Relaxed structures from a DFT study of Si on N's site in YAl3N4 (Cm)

They can include metastable forms and reference structures, such as a clean host or a free molecule. Learned potentials proposed many of the starting structures, and made any amorphous part.

A periodic cell (Al54N71SiY18, charge +1), relaxed in r2SCAN:
144
Lattice="-6.4205 -3.2708 -10.0826 -5.9223 -11.4476 0.0128 -11.8446 6.5415 0.0256" pbc="T T T"
Y -18.271 -3.335 -10.052
Y -18.294 -9.726 -9.995
Y -23.941 -8.192 -10.023
Y -18.297 -6.628 -9.973
N -12.202 -9.806 -8.768
N -19.344 -8.188 -8.825
N -12.205 -6.54 -8.774
N -12.203 -3.245 -8.757
N -12.248 -13.037 -8.742
N -15.443 -9.841 -8.66
N -18.118 -4.976 -8.681
N -18.144 -1.682 -8.723
N -12.197 0.069 -8.718
N -18.187 1.565 -8.72
Si -21.155 -8.187 -8.571
N -9.54 -8.145 -8.64
N -15.441 -6.533 -8.642
N -9.559 -4.907 -8.636
N -21.364 -4.782 -8.563
N -15.456 -3.311 -8.603
N -9.553 -1.635 -8.642
N -15.444 -0.131 -8.565
Al -10.501 -9.744 -8.019
Al -10.504 -6.54 -8.028
Al -16.4 -4.908 -7.957
Al -10.497 -3.275 -8.008
Al -16.439 -1.704 -7.979
Al -10.479 -0.017 -7.989
Al -10.594 -12.838 -7.906
Al -16.535 1.378 -7.886
Al -15.749 -8.186 -7.78
Al -13.637 -9.897 -7.65
Al -7.797 -1.649 -7.656
Al -13.631 -6.463 -7.649
Al -19.604 -4.907 -7.572
Al -7.806 -4.924 -7.636
Al -13.682 -3.255 -7.648
Al -19.625 -1.645 -7.607
Al -13.67 -0.008 -7.595
Al -18.894 -8.189 -7.075
N -13.852 -8.182 -6.746
N -13.558 -4.879 -6.665
N -7.67 -3.272 -6.668
N -13.589 -11.457 -6.638
N -7.715 -6.567 -6.627
N -19.488 -3.272 -6.603
N -13.515 -1.65 -6.64
N -19.329 -6.458 -6.465
N -13.409 1.53 -6.467
N -17.071 -8.191 -6.314
N -11.144 -9.776 -6.15
N -11.174 -6.58 -6.174
N -16.892 -4.836 -6.077
N -11.042 -3.303 -6.143
N -17.01 -1.627 -6.113
N -5.228 -1.567 -6.072
N -10.965 -0.076 -6.112
N -17.116 1.562 -6.052
Al -11.995 -11.423 -5.565
Al -12.023 -8.188 -5.614
Al -6.108 -6.58 -5.567
Al -11.953 -4.902 -5.639
Al -6.064 -3.272 -5.633
Al -17.873 -3.238 -5.58
Al -11.915 -1.675 -5.614
Al -17.805 -6.359 -5.459
Al -11.887 1.432 -5.461
Y -20.998 -6.554 -5.065
Y -9.242 -6.564 -5.055
Y -15.055 -1.575 -5.074
Y -15.116 1.665 -5.112
Y -9.176 -9.837 -5.05
Y -14.97 -4.872 -4.987
Y -9.133 -3.293 -5.029
Y -9.077 -0.051 -4.981
Y -15.202 -8.219 -4.946
N -8.941 -11.478 -3.699
N -9.002 -8.194 -3.716
N -14.872 -6.577 -3.714
N -9.001 -4.942 -3.699
N -14.863 -3.183 -3.718
N -14.891 0.061 -3.711
N -8.971 1.61 -3.659
N -14.882 3.262 -3.724
N -12.235 -8.213 -3.618
N -6.328 -6.564 -3.553
N -12.242 -4.906 -3.619
N -6.313 -3.285 -3.576
N -18.168 -3.25 -3.58
N -8.973 -1.687 -3.644
N -12.187 -1.603 -3.598
N -6.326 0 -3.567
N -18.097 -6.565 -3.543
N -12.148 1.629 -3.524
Al -7.301 -8.18 -2.974
Al -13.145 -6.595 -2.995
Al -7.289 -4.928 -2.969
Al -13.144 -3.197 -2.994
Al -13.189 3.259 -2.961
Al -19.081 -4.899 -2.904
Al -7.262 -1.666 -2.935
Al -13.198 0.012 -2.946
Al -7.264 1.618 -2.929
Al -16.397 -3.218 -2.661
Al -10.456 -8.2 -2.575
Al -16.366 -6.558 -2.596
Al -10.486 -4.916 -2.588
Al -4.514 -3.275 -2.615
Al -10.464 -1.653 -2.551
Al -16.374 0.016 -2.592
Al -4.516 -0.019 -2.61
Al -10.423 1.607 -2.511
N -16.255 -4.879 -1.798
N -10.315 -9.845 -1.605
N -10.396 -6.552 -1.591
N -4.416 -4.899 -1.623
N -10.388 -3.303 -1.562
N -16.248 -1.628 -1.611
N -4.37 -1.639 -1.631
N -10.324 -0.023 -1.552
N -10.311 3.282 -1.585
N -13.683 -6.605 -1.174
N -13.671 -3.191 -1.169
N -7.865 -8.184 -1.109
N -7.873 -4.921 -1.101
N -7.824 -1.658 -1.067
N -13.756 0.017 -1.087
N -1.791 -0.002 -1.058
N -7.822 1.617 -1.065
N -13.759 3.265 -1.104
Al -14.596 -4.888 -0.899
Al -8.686 -9.846 -0.571
Al -8.751 -6.56 -0.62
Al -8.739 -3.277 -0.6
Al -14.64 -1.625 -0.59
Al -2.75 -1.621 -0.589
Al -14.654 1.642 -0.573
Al -8.704 3.268 -0.562
Al -8.708 -0.02 -0.538
Y -5.928 -8.17 -0.058
Y -5.936 -4.901 -0.042
Y -5.869 -1.608 -0.027
Y -5.88 1.681 0.004
Y -11.851 3.22 -0.008

A periodic cell (Al54N71SiY18, charge +3), relaxed in r2SCAN:
144
Lattice="-6.4205 -3.2708 -10.0826 -5.9223 -11.4476 0.0128 -11.8446 6.5415 0.0256" pbc="T T T"
Y -12.317 -1.577 -10.058
Y -18.271 -9.716 -10.015
Y -18.268 -6.626 -9.987
Y -18.263 -3.317 -10.016
N -12.166 -9.855 -8.763
N -19.323 -8.186 -8.771
N -12.183 -6.558 -8.773
N -12.196 -3.241 -8.753
N -12.223 -13.099 -8.727
Si -21.023 -8.203 -8.74
N -18.104 -4.99 -8.683
N -18.112 -1.637 -8.706
N -12.185 0.103 -8.718
N -18.158 1.622 -8.699
N -15.418 -9.84 -8.648
N -9.519 -8.192 -8.621
N -15.429 -6.528 -8.632
N -9.541 -4.915 -8.624
N -15.454 -3.263 -8.587
N -9.54 -1.635 -8.63
N -21.351 -4.954 -8.516
N -15.432 0.047 -8.527
Al -10.486 -9.783 -7.993
Al -10.491 -6.559 -8.021
Al -16.384 -4.898 -7.952
Al -10.495 -3.276 -8.002
Al -10.466 -0.005 -7.983
Al -16.425 -1.667 -7.948
Al -10.713 -12.804 -7.783
Al -15.706 -8.186 -7.769
Al -16.644 1.352 -7.755
Al -13.612 -9.918 -7.646
Al -13.607 -6.464 -7.646
Al -7.813 -4.907 -7.615
Al -13.671 -3.242 -7.639
Al -7.804 -1.673 -7.634
Al -19.606 -1.637 -7.595
Al -13.631 0.031 -7.566
Al -19.567 -4.933 -7.544
Al -18.848 -8.188 -7.016
N -13.826 -8.193 -6.757
N -13.553 -4.876 -6.67
N -13.554 -11.481 -6.629
N -7.686 -6.555 -6.62
N -19.472 -3.277 -6.618
N -7.657 -3.276 -6.628
N -13.517 -1.625 -6.645
N -19.335 -6.48 -6.45
N -13.412 1.56 -6.439
N -17.045 -8.185 -6.294
N -11.166 -6.585 -6.173
N -11.127 -9.797 -6.137
N -16.898 -4.835 -6.076
N -11.047 -3.298 -6.143
N -16.995 -1.605 -6.091
N -10.967 -0.065 -6.109
N -5.204 -1.591 -6.007
N -17.091 1.583 -5.976
Al -12.011 -8.195 -5.621
Al -11.948 -4.902 -5.645
Al -17.861 -3.232 -5.581
Al -11.91 -1.668 -5.614
Al -11.987 -11.418 -5.515
Al -6.107 -6.583 -5.514
Al -6.079 -3.273 -5.55
Al -17.797 -6.356 -5.442
Al -11.877 1.433 -5.429
Y -9.234 -6.553 -5.054
Y -15.034 -1.581 -5.052
Y -9.155 -9.825 -5.045
Y -14.966 -4.873 -5
Y -9.15 -3.283 -5.01
Y -9.069 -0.049 -4.98
Y -15.083 1.651 -5.027
Y -15.047 4.894 -5.003
Y -15.163 -8.218 -4.939
N -8.967 -11.453 -3.676
N -9.013 -8.183 -3.713
N -14.884 -6.563 -3.7
N -9.001 -4.938 -3.687
N -14.865 -3.2 -3.703
N -14.886 0.032 -3.665
N -14.886 3.26 -3.669
N -12.252 -8.215 -3.626
N -12.235 -4.908 -3.625
N -18.185 -3.247 -3.586
N -8.977 -1.676 -3.631
N -12.182 -1.604 -3.596
N -8.985 1.608 -3.644
N -18.131 -6.557 -3.536
N -6.33 -6.562 -3.53
N -6.319 -3.282 -3.543
N -6.337 0.003 -3.548
N -12.164 1.623 -3.503
Al -7.316 -8.176 -2.968
Al -13.136 -6.591 -3.016
Al -13.125 -3.201 -3.016
Al -19.109 -4.883 -2.904
Al -7.297 -4.923 -2.946
Al -7.274 -1.659 -2.911
Al -13.186 -0.006 -2.917
Al -7.276 1.621 -2.917
Al -13.189 3.254 -2.926
Al -16.424 -3.215 -2.679
Al -10.468 -8.198 -2.579
Al -16.402 -6.558 -2.615
Al -10.481 -4.915 -2.581
Al -4.53 -3.276 -2.578
Al -16.383 0.006 -2.566
Al -4.539 -0.009 -2.591
Al -10.461 -1.644 -2.539
Al -10.438 1.606 -2.503
N -16.289 -4.877 -1.809
N -10.343 -9.831 -1.595
N -10.395 -6.554 -1.586
N -4.415 -4.91 -1.599
N -10.382 -3.3 -1.552
N -16.258 -1.647 -1.597
N -4.385 -1.633 -1.615
N -10.328 3.295 -1.585
N -10.339 -0.018 -1.534
N -13.672 -6.589 -1.185
N -13.653 -3.206 -1.182
N -7.871 -8.187 -1.105
Al -14.594 -4.884 -1.055
N -7.87 -4.919 -1.086
N -7.837 -1.64 -1.051
N -13.751 -0.011 -1.054
N -1.833 0.002 -1.059
N -13.759 3.258 -1.071
N -7.838 1.644 -1.049
Al -8.719 -9.835 -0.566
Al -8.747 -6.558 -0.613
Al -8.73 -3.272 -0.586
Al -14.633 -1.654 -0.627
Al -2.774 -1.631 -0.578
Al -14.649 1.623 -0.554
Al -8.707 3.296 -0.606
Al -8.717 -0.003 -0.528
Y -5.94 -8.204 -0.052
Y -17.603 -4.929 -0.004
Y -5.936 -4.926 -0.02
Y -5.885 -1.622 -0.01
Y -11.848 3.255 0.009

A periodic cell (Al54N71SiY18, atomic moments summing to 0.5 μB), relaxed in r2SCAN:
144
Lattice="-6.4205 -3.2708 -10.0826 -5.9223 -11.4476 0.0128 -11.8446 6.5415 0.0256" pbc="T T T"
Y -12.379 -8.182 -10.063
Y -12.332 -4.901 -10.068
Y -18.294 -3.309 -10.054
Y -12.328 -1.604 -10.068
Y -18.402 -9.752 -10.008
Y -24.004 -8.184 -10.006
Y -18.402 -6.605 -9.997
N -12.29 -13.033 -8.723
N -12.153 -9.821 -8.723
N -17.814 -8.184 -8.715
N -12.162 -6.546 -8.738
N -18.095 -4.945 -8.707
N -12.197 -3.251 -8.739
N -18.131 -1.658 -8.719
N -12.178 0.043 -8.722
N -18.232 1.566 -8.713
N -15.338 -9.849 -8.574
Si -21.123 -8.2 -8.628
N -9.51 -8.17 -8.616
N -15.343 -6.516 -8.565
N -21.366 -4.887 -8.556
N -9.554 -4.901 -8.607
N -15.447 -3.281 -8.585
N -9.549 -1.631 -8.602
N -15.463 -0.037 -8.553
Al -10.463 -9.781 -7.978
Al -16.188 -8.183 -7.988
Al -10.477 -6.545 -7.987
Al -16.387 -4.928 -7.964
Al -10.502 -3.261 -7.983
Al -16.433 -1.68 -7.974
Al -10.469 0.021 -7.973
Al -10.683 -12.862 -7.863
Al -16.627 1.405 -7.849
Al -13.621 -9.845 -7.599
Al -13.617 -6.524 -7.608
Al -19.565 -4.919 -7.573
Al -7.834 -4.914 -7.612
Al -13.669 -3.264 -7.624
Al -19.607 -1.64 -7.593
Al -7.819 -1.631 -7.611
Al -13.64 0.005 -7.588
Al -18.971 -8.195 -7.3
N -13.543 -11.446 -6.585
N -13.545 -8.183 -6.643
N -7.691 -6.561 -6.611
N -13.517 -4.892 -6.649
N -19.475 -3.279 -6.619
N -7.664 -3.27 -6.625
N -13.521 -1.638 -6.639
N -19.328 -6.49 -6.53
N -13.402 1.557 -6.516
N -11.036 -9.816 -6.1
N -17.036 -8.188 -6.102
N -11.073 -6.551 -6.126
N -16.92 -4.869 -6.083
N -11.046 -3.274 -6.12
N -17.01 -1.626 -6.104
N -10.977 -0.034 -6.093
N -5.192 -1.596 -6.038
N -17.089 1.577 -6.02
Al -11.937 -8.191 -5.602
Al -11.929 -4.901 -5.617
Al -17.864 -3.264 -5.59
Al -6.066 -3.271 -5.575
Al -11.918 -1.637 -5.606
Al -11.958 -11.418 -5.52
Al -6.096 -6.579 -5.544
Al -17.79 -6.471 -5.484
Al -11.868 1.547 -5.475
Y -15.069 -8.221 -5.057
Y -15.057 -1.571 -5.07
Y -15.067 1.661 -5.098
Y -9.101 -9.824 -5
Y -20.942 -6.544 -5.044
Y -9.181 -6.537 -4.996
Y -14.99 -4.887 -5.03
Y -9.149 -3.282 -4.993
Y -9.087 -0.032 -4.974
N -8.975 -11.483 -3.667
N -9.029 -8.177 -3.664
N -14.925 -6.582 -3.747
N -14.922 -3.204 -3.741
N -14.934 0.057 -3.696
N -9.002 1.638 -3.661
N -14.928 3.262 -3.704
N -12.235 -8.203 -3.586
N -12.263 -4.901 -3.599
N -9.036 -4.909 -3.632
N -18.218 -3.249 -3.586
N -9.005 -1.666 -3.623
N -12.229 -1.602 -3.593
N -18.173 -6.565 -3.537
N -6.371 -6.548 -3.544
N -6.349 -3.276 -3.543
N -6.347 0.005 -3.534
N -12.221 1.625 -3.508
Al -13.192 -6.59 -3.018
Al -13.191 -3.207 -3.019
Al -7.327 -8.171 -2.934
Al -19.107 -4.915 -2.882
Al -7.325 -4.907 -2.908
Al -7.299 -1.65 -2.899
Al -13.231 0.015 -2.941
Al -7.295 1.639 -2.924
Al -13.23 3.257 -2.942
Al -16.448 -3.228 -2.67
Al -16.418 -6.57 -2.632
Al -4.551 -3.272 -2.589
Al -16.422 0.024 -2.585
Al -4.548 -0.016 -2.585
Al -10.49 -8.188 -2.538
Al -10.517 -4.906 -2.521
Al -10.495 -1.639 -2.53
Al -10.473 1.628 -2.541
N -16.335 -4.889 -1.788
N -10.333 -9.842 -1.58
N -4.461 -4.905 -1.594
N -16.315 -1.631 -1.617
N -4.412 -1.637 -1.597
N -10.353 0.003 -1.553
N -10.371 3.286 -1.591
N -10.428 -6.557 -1.525
N -10.426 -3.265 -1.513
N -13.79 -6.584 -1.225
N -13.779 -3.207 -1.227
N -7.892 -8.177 -1.077
N -13.799 -0.001 -1.077
N -7.854 1.644 -1.057
N -13.809 3.258 -1.084
Al -14.651 -4.889 -0.96
N -7.9 -4.911 -1.048
N -7.861 -1.641 -1.042
N -1.838 -0.004 -1.041
Al -2.845 -4.912 -0.578
Al -14.693 -1.64 -0.625
Al -2.792 -1.621 -0.564
Al -8.755 3.283 -0.605
Al -8.715 -9.84 -0.539
Al -8.783 -6.553 -0.532
Al -8.774 -3.265 -0.52
Al -8.738 0.002 -0.532
Y -5.965 -8.152 -0.023
Y -11.896 3.229 -0.011

A periodic cell (Al54N71SiY18, charge +2, atomic moments summing to 0.5 μB), relaxed in r2SCAN:
144
Lattice="-6.4205 -3.2708 -10.0826 -5.9223 -11.4476 0.0128 -11.8446 6.5415 0.0256" pbc="T T T"
Y -12.31 -1.583 -10.064
Y -18.284 -9.718 -9.993
Y -18.282 -6.632 -9.969
Y -18.263 -3.325 -10.028
N -12.185 -9.83 -8.76
N -19.343 -8.187 -8.787
N -12.193 -6.548 -8.768
N -12.226 -13.069 -8.731
N -15.429 -9.842 -8.651
N -18.107 -4.984 -8.677
N -12.196 -3.243 -8.75
N -18.126 -1.662 -8.71
N -12.189 0.085 -8.712
N -18.163 1.597 -8.708
Si -21.091 -8.194 -8.639
N -9.528 -8.17 -8.626
N -15.434 -6.528 -8.633
N -9.545 -4.912 -8.625
N -15.45 -3.286 -8.591
N -9.542 -1.636 -8.633
N -21.357 -4.858 -8.531
N -15.44 -0.055 -8.539
Al -10.492 -9.768 -8.003
Al -10.496 -6.551 -8.021
Al -10.493 -3.276 -7.999
Al -16.428 -1.682 -7.959
Al -10.47 -0.013 -7.981
Al -16.388 -4.899 -7.949
Al -10.641 -12.833 -7.844
Al -15.722 -8.188 -7.763
Al -16.579 1.374 -7.819
Al -13.624 -9.908 -7.642
Al -13.618 -6.462 -7.64
Al -19.583 -4.917 -7.554
Al -7.801 -4.913 -7.624
Al -13.673 -3.249 -7.637
Al -7.793 -1.663 -7.643
Al -19.613 -1.641 -7.597
Al -13.651 0.008 -7.577
Al -18.865 -8.19 -7.039
N -13.837 -8.187 -6.746
N -13.552 -4.878 -6.661
N -13.567 -11.472 -6.631
N -7.698 -6.558 -6.622
N -19.48 -3.273 -6.603
N -7.657 -3.274 -6.643
N -13.512 -1.638 -6.635
N -19.333 -6.469 -6.452
N -13.41 1.543 -6.447
N -17.055 -8.187 -6.298
N -11.166 -6.582 -6.168
N -11.135 -9.787 -6.139
N -16.893 -4.834 -6.071
N -11.039 -3.301 -6.136
N -17.001 -1.618 -6.095
N -10.963 -0.071 -6.105
N -5.206 -1.578 -6.041
N -17.093 1.574 -6.015
Al -12.017 -8.191 -5.616
Al -11.947 -4.902 -5.635
Al -6.064 -3.271 -5.59
Al -17.867 -3.235 -5.575
Al -11.909 -1.674 -5.607
Al -11.987 -11.422 -5.537
Al -6.102 -6.58 -5.543
Al -17.798 -6.355 -5.446
Al -11.878 1.43 -5.439
Y -9.234 -6.557 -5.051
Y -15.041 -1.578 -5.058
Y -15.095 1.655 -5.057
Y -9.168 -9.828 -5.045
Y -14.967 -4.873 -4.988
Y -9.135 -3.288 -5.015
Y -9.067 -0.05 -4.976
Y -15.058 4.896 -5.034
Y -15.183 -8.22 -4.937
N -8.958 -11.459 -3.687
N -9.006 -8.187 -3.71
N -14.877 -6.573 -3.702
N -9.002 -4.939 -3.688
N -14.863 -3.191 -3.704
N -14.886 0.043 -3.681
N -14.88 3.263 -3.689
N -12.244 -8.211 -3.619
N -12.239 -4.905 -3.615
N -6.312 -3.285 -3.558
N -18.176 -3.249 -3.576
N -8.974 -1.681 -3.633
N -12.185 -1.603 -3.59
N -6.331 0.002 -3.552
N -8.979 1.611 -3.647
N -18.114 -6.558 -3.535
N -6.326 -6.562 -3.543
N -12.156 1.625 -3.509
Al -7.306 -8.177 -2.966
Al -13.141 -6.591 -2.998
Al -7.292 -4.927 -2.956
Al -13.135 -3.198 -2.995
Al -19.099 -4.889 -2.901
Al -7.266 -1.664 -2.919
Al -13.192 0.003 -2.923
Al -7.27 1.622 -2.921
Al -13.185 3.259 -2.936
Al -16.409 -3.216 -2.663
Al -10.463 -8.196 -2.574
Al -16.382 -6.558 -2.599
Al -10.484 -4.914 -2.578
Al -4.519 -3.275 -2.591
Al -16.377 0.01 -2.574
Al -4.53 -0.012 -2.597
Al -10.462 -1.649 -2.541
Al -10.43 1.606 -2.502
N -16.264 -4.878 -1.796
N -10.332 -9.835 -1.598
N -10.4 -6.552 -1.582
N -4.414 -4.905 -1.607
N -10.387 -3.3 -1.55
N -16.25 -1.637 -1.597
N -4.379 -1.635 -1.62
N -10.318 3.287 -1.578
N -10.331 -0.021 -1.538
N -13.676 -6.597 -1.17
N -13.66 -3.198 -1.164
N -7.869 -8.185 -1.102
N -7.87 -4.92 -1.092
N -7.829 -1.65 -1.055
N -13.753 0.005 -1.062
N -1.818 0 -1.058
N -7.828 1.63 -1.053
N -13.756 3.265 -1.08
Al -14.593 -4.885 -0.967
Al -8.706 -9.84 -0.567
Al -8.751 -6.558 -0.615
Al -8.734 -3.275 -0.59
Al -14.634 -1.638 -0.597
Al -2.765 -1.625 -0.58
Al -14.65 1.636 -0.558
Al -8.703 3.28 -0.575
Al -8.712 -0.012 -0.53
Y -5.933 -8.186 -0.048
Y -17.568 -4.92 0.027
Y -5.936 -4.914 -0.026
Y -5.875 -1.615 -0.014
Y -11.848 3.234 0.01

A periodic cell (Al54N71SiY18, charge +5), relaxed in r2SCAN:
144
Lattice="-6.4205 -3.2708 -10.0826 -5.9223 -11.4476 0.0128 -11.8446 6.5415 0.0256" pbc="T T T"
Y -12.449 -11.625 -10.014
Y -18.207 -6.492 -10.014
Y -18.192 -3.168 -10.002
Y -18.367 0.203 -10.03
Si -23.002 -8.173 -9.502
Y -8.172 -3.27 -8.873
N -12.239 -6.63 -8.764
N -9.819 -4.832 -8.822
N -12.45 -3.276 -8.808
N -9.807 -1.709 -8.822
N -12.191 0.043 -8.753
N -11.874 -13.35 -8.745
N -12.104 -9.953 -8.728
N -17.941 -8.168 -8.734
N -18.051 -4.847 -8.688
N -18.063 -1.435 -8.702
N -17.814 1.92 -8.73
N -15.347 -9.863 -8.594
N -9.462 -8.122 -8.562
N -15.408 -6.527 -8.618
N -15.512 -3.245 -8.598
N -15.33 -0.021 -8.589
N -21.212 -4.845 -8.525
Al -16.225 -8.196 -8.068
Al -10.421 -9.756 -7.963
Al -10.541 -6.515 -8.049
Al -10.834 -3.27 -8.021
Al -10.49 -0.025 -8.045
Al -22.008 -6.383 -7.874
Al -16.365 -4.9 -7.941
Al -16.376 -1.621 -7.928
Al -16.087 1.517 -7.892
Al -13.595 -9.837 -7.62
Al -13.679 -6.541 -7.628
Al -13.808 -3.266 -7.619
Al -19.526 -1.581 -7.58
Al -13.591 -0.041 -7.594
Al -19.467 -4.83 -7.549
Al -18.79 -8.166 -7.162
Al -6.716 -4.963 -7.066
Al -6.717 -1.586 -7.075
N -13.331 -11.439 -6.59
N -13.579 -8.205 -6.631
N -19.42 -6.496 -6.567
N -13.6 -4.908 -6.629
N -7.316 -3.27 -6.552
N -19.369 -3.202 -6.581
N -13.555 -1.64 -6.593
N -13.512 1.617 -6.611
N -7.401 -6.544 -6.533
N -11.076 -6.495 -6.168
N -11.082 -3.277 -6.151
N -10.952 -9.706 -6.083
N -17.125 -8.182 -6.1
N -5.085 -1.577 -6.114
N -11.003 -0.039 -6.131
N -16.925 1.589 -6.084
N -16.927 -4.901 -6.037
N -16.834 -1.687 -6.013
Al -11.942 -8.119 -5.622
Al -11.971 -4.899 -5.626
Al -11.925 -1.648 -5.598
Al -17.789 -3.271 -5.53
Al -11.895 1.511 -5.486
Al -11.846 -11.209 -5.428
Al -17.825 -6.435 -5.433
Al -5.822 -3.276 -5.312
Al -17.752 -0.204 -5.339
Y -9.094 -3.27 -5.15
Y -9.126 -6.513 -5.132
Y -9.04 -0.004 -5.084
Y -9.021 -9.767 -4.99
Y -15.12 -8.144 -5.034
Y -14.956 1.545 -4.952
Y -20.894 -6.52 -4.922
Y -15.005 -4.898 -4.935
Y -14.925 -1.742 -4.87
N -9.002 -4.884 -3.762
N -8.986 -1.667 -3.758
N -8.995 -8.084 -3.707
N -9.051 1.651 -3.729
N -14.949 3.227 -3.684
N -8.968 -11.419 -3.632
N -12.294 -8.158 -3.626
N -15.025 -6.543 -3.585
N -12.285 -4.914 -3.59
N -12.264 -1.644 -3.585
N -14.924 -0.064 -3.578
N -6.36 0.037 -3.583
N -6.281 -6.556 -3.479
N -18.207 -6.53 -3.465
N -18.174 -3.258 -3.455
N -6.301 -3.296 -3.504
N -12.284 1.601 -3.543
N -14.958 -3.38 -3.417
Al -13.21 -6.58 -2.994
Al -7.337 1.674 -2.957
Al -7.321 -8.135 -2.908
Al -7.33 -4.923 -2.934
Al -13.126 -3.255 -2.907
Al -7.308 -1.632 -2.936
Al -13.195 -0.036 -2.851
Al -13.236 3.226 -2.903
Al -7.288 -11.417 -2.818
Al -10.529 -8.121 -2.647
Al -10.474 -4.904 -2.606
Al -10.454 -1.647 -2.602
Al -4.613 0.03 -2.637
Al -10.49 1.603 -2.554
Al -16.5 -6.617 -2.478
Al -4.558 -3.309 -2.546
Al -16.507 -3.202 -2.435
Al -16.386 -0.006 -2.448
N -10.439 -9.773 -1.723
N -4.512 -1.617 -1.719
N -10.407 -6.53 -1.597
N -10.37 -3.275 -1.622
N -10.359 -0.03 -1.604
N -4.423 -4.902 -1.533
N -10.441 3.224 -1.51
N -16.307 -1.619 -1.417
N -16.422 -4.906 -1.181
N -7.898 -8.166 -1.089
N -13.81 -6.552 -1.142
Al -14.544 -4.865 -1.112
N -7.895 -4.921 -1.104
N -7.868 -1.636 -1.108
N -7.885 1.656 -1.11
N -13.824 3.276 -1.081
N -13.706 -3.234 -1.035
N -13.732 0.01 -0.995
N -1.931 0.014 -0.997
Al -8.874 -9.751 -0.723
Al -2.947 -1.667 -0.731
Al -8.781 -6.547 -0.59
Al -8.742 -3.269 -0.602
Al -8.73 -0.004 -0.573
Al -8.766 3.248 -0.578
Al -2.81 -4.903 -0.52
Al -14.624 -1.6 -0.493
Y -11.913 -6.498 0.018
Y -5.981 -5.018 0.014
Y -5.931 -1.694 -0.011
Y -5.927 1.668 -0.026

A periodic cell (Al54N71SiY18, charge +4, atomic moments summing to 0.4 μB), relaxed in r2SCAN:
144
Lattice="-6.4205 -3.2708 -10.0826 -5.9223 -11.4476 0.0128 -11.8446 6.5415 0.0256" pbc="T T T"
Y -12.447 -11.64 -10.031
Y -18.252 -6.499 -10.033
Y -18.217 -3.166 -10.012
Y -18.374 0.219 -10.043
Si -23.038 -8.172 -9.632
Y -8.171 -3.27 -8.889
N -11.868 -13.371 -8.777
N -12.25 -6.642 -8.774
N -9.825 -4.844 -8.834
N -12.454 -3.278 -8.823
N -9.815 -1.711 -8.833
N -12.198 0.043 -8.759
N -17.812 1.94 -8.763
N -12.119 -9.968 -8.742
N -17.982 -8.167 -8.741
N -18.067 -4.851 -8.712
N -18.079 -1.431 -8.726
N -15.371 -9.86 -8.606
N -9.481 -8.148 -8.58
N -15.427 -6.528 -8.622
N -15.526 -3.226 -8.605
N -15.347 0.041 -8.575
N -21.235 -4.913 -8.525
Al -16.263 -8.193 -8.067
Al -10.55 -6.533 -8.061
Al -10.434 -9.803 -7.968
Al -16.385 -4.891 -7.958
Al -10.838 -3.28 -8.034
Al -10.497 -0.031 -8.047
Al -21.96 -6.538 -7.87
Al -16.393 -1.581 -7.942
Al -16.057 1.66 -7.9
Al -13.611 -9.847 -7.633
Al -13.692 -6.55 -7.639
Al -19.485 -4.845 -7.565
Al -13.815 -3.262 -7.633
Al -19.543 -1.581 -7.601
Al -13.602 -0.028 -7.597
Al -18.831 -8.172 -7.161
Al -6.719 -4.962 -7.097
Al -6.709 -1.584 -7.104
N -13.603 -4.911 -6.655
N -13.349 -11.443 -6.607
N -13.588 -8.214 -6.646
N -19.394 -6.48 -6.556
N -7.432 -6.539 -6.563
N -7.333 -3.266 -6.577
N -19.39 -3.204 -6.612
N -13.554 -1.642 -6.615
N -13.468 1.59 -6.575
N -11.087 -6.505 -6.18
N -11.09 -3.285 -6.162
N -10.964 -9.718 -6.085
N -17.122 -8.181 -6.121
N -16.931 -4.887 -6.058
N -5.128 -1.56 -6.08
N -10.988 -0.055 -6.13
N -16.98 1.576 -6.057
N -16.862 -1.668 -6.036
Al -11.955 -8.129 -5.632
Al -11.983 -4.906 -5.638
Al -17.804 -3.26 -5.558
Al -11.934 -1.654 -5.605
Al -11.886 1.501 -5.484
Al -11.854 -11.232 -5.435
Al -17.823 -6.429 -5.446
Al -17.775 -0.179 -5.36
Al -5.853 -3.272 -5.316
Y -9.102 -3.267 -5.164
Y -9.139 -6.511 -5.143
Y -9.034 -0.005 -5.081
Y -9.023 -9.776 -5
Y -15.124 -8.142 -5.048
Y -20.903 -6.524 -4.952
Y -15.014 -4.889 -4.964
Y -14.983 1.566 -4.989
Y -14.95 -1.702 -4.913
N -9.028 -4.878 -3.771
N -9.011 -1.671 -3.758
N -9.021 -8.085 -3.72
N -9.065 1.657 -3.731
N -14.968 3.231 -3.694
N -8.992 -11.429 -3.646
N -12.319 -8.145 -3.63
N -15.047 -6.537 -3.618
N -12.313 -4.909 -3.607
N -12.287 -1.646 -3.589
N -14.942 -0.035 -3.599
N -6.39 0.042 -3.581
N -6.313 -6.553 -3.492
N -18.23 -6.536 -3.495
N -14.992 -3.333 -3.505
N -6.332 -3.291 -3.502
N -18.215 -3.249 -3.506
N -12.283 1.604 -3.54
Al -13.253 -6.558 -2.991
Al -7.355 1.685 -2.954
Al -7.342 -8.136 -2.925
Al -7.355 -4.921 -2.941
Al -13.192 -3.264 -2.924
Al -7.334 -1.631 -2.935
Al -13.218 -0.03 -2.867
Al -13.251 3.228 -2.923
Al -7.299 -11.423 -2.839
Al -10.553 -8.119 -2.661
Al -10.502 -4.896 -2.619
Al -4.578 -3.314 -2.559
Al -10.483 -1.645 -2.607
Al -4.632 0.025 -2.647
Al -10.503 1.616 -2.559
Al -16.524 -6.584 -2.509
Al -16.529 -3.223 -2.493
Al -16.405 -0.011 -2.47
N -10.461 -9.772 -1.732
N -4.534 -1.623 -1.726
N -10.425 -6.527 -1.61
N -10.394 -3.273 -1.621
N -10.374 -0.022 -1.608
N -4.444 -4.908 -1.544
N -16.328 -1.634 -1.452
N -10.452 3.247 -1.528
N -16.519 -4.906 -1.34
N -7.91 -8.166 -1.099
N -13.833 -6.548 -1.141
N -7.914 -4.916 -1.109
N -13.755 -3.258 -1.063
N -7.889 -1.632 -1.105
N -7.904 1.667 -1.104
N -13.839 3.269 -1.095
N -13.757 -0.007 -1.007
N -1.952 0.012 -1.016
Al -14.619 -4.886 -0.929
Al -8.89 -9.749 -0.737
Al -2.963 -1.673 -0.745
Al -8.798 -6.546 -0.6
Al -8.768 -3.267 -0.6
Al -8.751 0.004 -0.573
Al -8.789 3.267 -0.573
Al -2.828 -4.913 -0.534
Al -14.655 -1.624 -0.502
Y -11.928 -6.502 0.006
Y -5.993 -5.031 0.005
Y -5.949 -1.699 -0.016
Y -5.943 1.669 -0.03
